Relaxed structures: Mg(0001) on TiN(110) (rock salt structure)

The metal film is strained to fit the substrate, and the learned potential PET-MAD placed it. DFT then relaxed the substrate's upper half and the film's two nearest planes, with the rest of the film rigid.

The strained film alone (44 Mg atoms), relaxed in r2SCAN+rVV10:
44
Lattice="0 8.4503 0 -11.9505 0 0 0 0 28.2723" pbc="T T F"
Mg -1.758 2.067 15.014
Mg -5.009 2.779 15.049
Mg -8.267 3.634 15.042
Mg -11.554 4.386 15.034
Mg -2.852 5.119 15.037
Mg -6.097 5.862 15.046
Mg -9.386 6.727 15.041
Mg -0.681 7.461 15.043
Mg -3.93 8.184 15.046
Mg -7.204 0.525 15.082
Mg -10.465 1.295 15.058
Mg -2.117 0.191 17.602
Mg -5.389 0.948 17.608
Mg -8.649 1.737 17.602
Mg -11.907 2.513 17.601
Mg -3.2 3.264 17.609
Mg -6.441 4.026 17.616
Mg -9.723 4.807 17.596
Mg -1.041 5.562 17.612
Mg -4.3 6.337 17.607
Mg -7.564 7.094 17.596
Mg -10.817 7.886 17.622
Mg -7.208 0.548 20.154
Mg -10.467 1.316 20.154
Mg -1.776 2.085 20.154
Mg -5.035 2.853 20.154
Mg -8.294 3.621 20.154
Mg -11.553 4.389 20.154
Mg -2.862 5.158 20.154
Mg -6.121 5.926 20.154
Mg -9.38 6.694 20.154
Mg -0.689 7.462 20.154
Mg -3.948 8.23 20.154
Mg -2.138 0.292 22.716
Mg -5.397 1.06 22.716
Mg -8.656 1.829 22.716
Mg -11.915 2.597 22.716
Mg -3.224 3.365 22.716
Mg -6.483 4.133 22.716
Mg -9.743 4.901 22.716
Mg -1.051 5.67 22.716
Mg -4.31 6.438 22.716
Mg -7.57 7.206 22.716
Mg -10.829 7.974 22.716

The substrate's slab alone (48 N and 48 Ti atoms), relaxed in r2SCAN+rVV10:
96
Lattice="0 8.4503 0 -11.9505 0 0 0 0 28.2723" pbc="T T F"
N -10.457 0.001 5.5
N -7.469 0.001 5.5
N -4.482 0.001 5.5
N -1.494 0.001 5.5
N -10.457 4.226 5.5
N -7.469 4.226 5.5
N -4.482 4.226 5.5
N -1.494 4.226 5.5
Ti -10.457 2.112 5.639
Ti -7.469 2.112 5.639
Ti -4.482 2.112 5.639
Ti -1.494 2.112 5.639
Ti -10.457 6.337 5.639
Ti -7.469 6.337 5.639
Ti -4.482 6.337 5.639
Ti -1.494 6.337 5.639
Ti -8.964 0 6.86
Ti -5.976 0 6.86
Ti -2.988 0 6.86
Ti -0.001 0 6.86
N -8.963 2.112 6.949
N -5.975 2.112 6.949
N -2.988 2.112 6.949
N 0 2.112 6.949
Ti -8.964 4.225 6.86
Ti -5.976 4.225 6.86
Ti -2.988 4.225 6.86
Ti -0.001 4.225 6.86
N -8.963 6.338 6.949
N -5.975 6.338 6.949
N -2.988 6.338 6.949
N 0 6.338 6.949
N -10.457 0 8.447
N -7.469 0 8.447
N -4.481 0 8.447
N -1.494 0 8.447
Ti -10.457 2.113 8.447
Ti -7.469 2.113 8.447
Ti -4.481 2.113 8.447
Ti -1.494 2.113 8.447
N -10.457 4.225 8.447
N -7.469 4.225 8.447
N -4.481 4.225 8.447
N -1.494 4.225 8.447
Ti -10.457 6.338 8.447
Ti -7.469 6.338 8.447
Ti -4.481 6.338 8.447
Ti -1.494 6.338 8.447
N -8.963 2.112 9.949
N -5.975 2.112 9.949
N -2.987 2.112 9.949
N 0 2.112 9.949
N -8.963 6.337 9.949
N -5.975 6.337 9.949
N -2.987 6.337 9.949
N 0 6.337 9.949
Ti -8.963 0 9.975
Ti -5.975 0 9.975
Ti -2.987 0 9.975
Ti 0 0 9.975
Ti -8.963 4.225 9.975
Ti -5.975 4.225 9.975
Ti -2.987 4.225 9.975
Ti 0 4.225 9.975
N -10.457 0 11.459
N -7.469 -0.001 11.459
N -4.482 0 11.459
N -1.494 0 11.459
Ti -10.457 2.112 11.548
Ti -7.469 2.112 11.548
Ti -4.482 2.112 11.548
Ti -1.494 2.112 11.548
N -10.457 4.224 11.459
N -7.469 4.225 11.459
N -4.482 4.225 11.459
N -1.494 4.225 11.459
Ti -10.457 6.337 11.548
Ti -7.469 6.337 11.548
Ti -4.482 6.337 11.548
Ti -1.494 6.337 11.548
Ti -8.963 -0.001 12.772
Ti -5.975 -0.001 12.772
Ti -2.988 -0.001 12.772
Ti 0 -0.001 12.772
Ti -8.963 4.224 12.772
Ti -5.975 4.224 12.772
Ti -2.988 4.224 12.772
Ti 0 4.224 12.772
N -8.963 2.112 12.905
N -5.975 2.112 12.905
N -2.987 2.112 12.905
N 0 2.112 12.905
N -8.963 6.337 12.905
N -5.975 6.337 12.905
N -2.987 6.337 12.905
N 0 6.337 12.905

The strained film alone (44 Mg atoms), relaxed in r2SCAN+rVV10:
44
Lattice="0 8.4503 0 -11.9505 0 0 0 0 28.2723" pbc="T T F"
Mg -7.992 0.277 15.107
Mg -11.252 1.045 15.107
Mg -2.56 1.813 15.107
Mg -5.82 2.582 15.107
Mg -9.079 3.35 15.107
Mg -0.388 4.118 15.107
Mg -3.647 4.886 15.107
Mg -6.906 5.654 15.107
Mg -10.165 6.423 15.107
Mg -1.474 7.191 15.107
Mg -4.733 7.959 15.107
Mg -6.165 0.696 17.686
Mg -9.425 1.464 17.686
Mg -0.733 2.232 17.686
Mg -3.992 3 17.686
Mg -7.252 3.769 17.686
Mg -10.511 4.537 17.686
Mg -1.82 5.305 17.686
Mg -5.079 6.073 17.686
Mg -8.338 6.841 17.686
Mg -11.597 7.61 17.686
Mg -2.906 8.378 17.686
Mg -7.994 0.261 20.266
Mg -11.253 1.029 20.266
Mg -2.562 1.797 20.266
Mg -5.821 2.566 20.266
Mg -9.08 3.334 20.266
Mg -0.389 4.102 20.266
Mg -3.648 4.87 20.266
Mg -6.907 5.638 20.266
Mg -10.166 6.407 20.266
Mg -1.475 7.175 20.266
Mg -4.734 7.943 20.266
Mg -2.924 0.005 22.828
Mg -6.183 0.773 22.828
Mg -9.442 1.541 22.828
Mg -0.751 2.31 22.828
Mg -4.01 3.078 22.828
Mg -7.269 3.846 22.828
Mg -10.528 4.614 22.828
Mg -1.837 5.382 22.828
Mg -5.096 6.151 22.828
Mg -8.356 6.919 22.828
Mg -11.615 7.687 22.828
